Relaxed surfaces of HfRhGe (Pnma)

Miller indices refer to the conventional cell with roughly a = 6.5 Å, b = 4.0 Å, c = 7.5 Å. A slab's termination, or an adsorbate's site, needn't be the most stable one. Unless it was free, the lattice is the bulk crystal's, which may come from another functional.

A (101) slab (8 Ge, 8 Hf and 8 Rh atoms), relaxed in r2SCAN:
24
Lattice="3.9662 0 0 0 9.996 0 0 0 23.428" pbc="T T F"
Ge 0.992 7.481 7.357
Hf 2.975 9.431 7.803
Hf 0.992 4.629 8.046
Ge 0.992 1.318 8.31
Rh 2.975 2.693 8.37
Rh 2.975 6.789 8.713
Rh 0.992 8.839 9.532
Ge 2.975 4.57 9.946
Rh 0.992 3.084 10.376
Hf 2.975 1.027 10.636
Hf 0.992 6.249 10.863
Ge 2.975 8.273 10.95
Ge 0.992 1.723 12.478
Hf 2.975 3.747 12.565
Hf 0.992 8.969 12.792
Rh 2.975 6.912 13.052
Ge 0.992 5.426 13.482
Rh 2.975 1.157 13.896
Rh 0.992 3.207 14.715
Rh 0.992 7.303 15.058
Ge 2.975 8.678 15.118
Hf 2.975 5.367 15.382
Hf 0.992 0.565 15.625
Ge 2.975 2.515 16.071

A (101) slab with F added as an adsorbate (1 F, 16 Ge, 16 Hf and 16 Rh atoms), relaxed in r2SCAN with the first 24 atoms held:
49
Lattice="7.9323 0 0 0 9.996 0 0 0 23.428" pbc="T T F"
Ge 0.992 7.481 6.107
Ge 4.958 7.481 6.107
Hf 2.975 9.431 6.553
Hf 6.941 9.431 6.553
Hf 0.992 4.629 6.796
Hf 4.958 4.629 6.796
Ge 0.992 1.318 7.06
Ge 4.958 1.318 7.06
Rh 2.975 2.693 7.12
Rh 6.941 2.693 7.12
Rh 2.975 6.789 7.463
Rh 6.941 6.789 7.463
Rh 0.992 8.839 8.282
Rh 4.958 8.839 8.282
Ge 2.975 4.57 8.696
Ge 6.941 4.57 8.696
Rh 0.992 3.084 9.126
Rh 4.958 3.084 9.126
Hf 2.975 1.027 9.386
Hf 6.941 1.027 9.386
Hf 0.992 6.249 9.613
Hf 4.958 6.249 9.613
Ge 2.975 8.273 9.7
Ge 6.941 8.273 9.7
Ge 1.012 1.733 11.224
Ge 4.938 1.733 11.224
Hf 2.975 3.756 11.308
Hf 6.941 3.761 11.343
Hf 0.906 8.967 11.534
Hf 5.043 8.967 11.534
Rh 2.975 6.924 11.795
Rh 6.941 6.874 11.79
Ge 1.02 5.451 12.282
Ge 4.929 5.451 12.282
Rh 2.975 1.149 12.635
Rh 6.941 1.136 12.588
Rh 1.068 3.207 13.455
Rh 4.881 3.207 13.455
Ge 2.975 8.791 13.628
Rh 0.999 7.4 13.795
Rh 4.951 7.4 13.795
Hf 6.941 5.49 14.155
Hf 2.975 5.319 14.323
Hf 0.816 0.545 14.359
Hf 5.133 0.545 14.359
Ge 6.941 8.471 14.595
Ge 6.941 2.644 14.731
Ge 2.975 2.333 14.816
F 2.975 5.495 16.215

A (101) slab with F added as an adsorbate (1 F, 16 Ge, 16 Hf and 16 Rh atoms), relaxed in r2SCAN with the first 24 atoms held:
49
Lattice="7.9323 0 0 0 9.996 0 0 0 23.428" pbc="T T F"
Ge 0.992 7.481 6.107
Ge 4.958 7.481 6.107
Hf 2.975 9.431 6.553
Hf 6.941 9.431 6.553
Hf 0.992 4.629 6.796
Hf 4.958 4.629 6.796
Ge 0.992 1.318 7.06
Ge 4.958 1.318 7.06
Rh 2.975 2.693 7.12
Rh 6.941 2.693 7.12
Rh 2.975 6.789 7.463
Rh 6.941 6.789 7.463
Rh 0.992 8.839 8.282
Rh 4.958 8.839 8.282
Ge 2.975 4.57 8.696
Ge 6.941 4.57 8.696
Rh 0.992 3.084 9.126
Rh 4.958 3.084 9.126
Hf 2.975 1.027 9.386
Hf 6.941 1.027 9.386
Hf 0.992 6.249 9.613
Hf 4.958 6.249 9.613
Ge 2.975 8.273 9.7
Ge 6.941 8.273 9.7
Ge 4.958 1.7 11.217
Ge 0.992 1.759 11.219
Hf 3.02 3.759 11.326
Hf 6.896 3.759 11.326
Hf 0.992 9.011 11.511
Hf 4.958 8.937 11.564
Rh 3.004 6.893 11.807
Rh 6.911 6.893 11.807
Ge 0.992 5.441 12.161
Ge 4.958 5.44 12.398
Rh 2.979 1.151 12.624
Rh 6.937 1.151 12.624
Rh 0.992 3.193 13.366
Rh 4.958 3.17 13.419
Rh 0.992 7.494 13.637
Rh 4.958 7.3 13.892
Ge 3.022 8.724 13.892
Ge 6.893 8.724 13.892
Hf 2.735 5.396 14.238
Hf 7.18 5.396 14.238
Hf 0.992 0.584 14.366
Hf 4.958 0.58 14.393
Ge 2.965 2.547 14.775
Ge 6.951 2.547 14.775
F 0.992 5.608 15.545

A (101) slab (16 Ge, 16 Hf and 16 Rh atoms), relaxed in r2SCAN with the first 24 atoms held:
48
Lattice="7.9323 0 0 0 9.996 0 0 0 23.428" pbc="T T F"
Ge 0.992 7.481 6.107
Ge 4.958 7.481 6.107
Hf 2.975 9.431 6.553
Hf 6.941 9.431 6.553
Hf 0.992 4.629 6.796
Hf 4.958 4.629 6.796
Ge 0.992 1.318 7.06
Ge 4.958 1.318 7.06
Rh 2.975 2.693 7.12
Rh 6.941 2.693 7.12
Rh 2.975 6.789 7.463
Rh 6.941 6.789 7.463
Rh 0.992 8.839 8.282
Rh 4.958 8.839 8.282
Ge 2.975 4.57 8.696
Ge 6.941 4.57 8.696
Rh 0.992 3.084 9.126
Rh 4.958 3.084 9.126
Hf 2.975 1.027 9.386
Hf 6.941 1.027 9.386
Hf 0.992 6.249 9.613
Hf 4.958 6.249 9.613
Ge 2.975 8.273 9.7
Ge 6.941 8.273 9.7
Ge 1.023 1.73 11.23
Ge 4.927 1.73 11.23
Hf 2.975 3.766 11.3
Hf 6.941 3.751 11.334
Hf 0.916 8.966 11.539
Hf 5.033 8.966 11.539
Rh 2.975 6.924 11.818
Rh 6.941 6.918 11.818
Ge 0.99 5.451 12.245
Ge 4.959 5.451 12.245
Rh 6.941 1.155 12.585
Rh 2.975 1.178 12.685
Rh 1.07 3.227 13.482
Rh 4.879 3.227 13.482
Ge 2.975 8.802 13.622
Rh 1.027 7.356 13.836
Rh 4.922 7.356 13.836
Hf 2.975 5.28 14.122
Hf 6.941 5.475 14.162
Hf 0.814 0.547 14.354
Hf 5.136 0.547 14.354
Ge 6.941 8.436 14.588
Ge 6.941 2.639 14.745
Ge 2.975 2.362 14.88
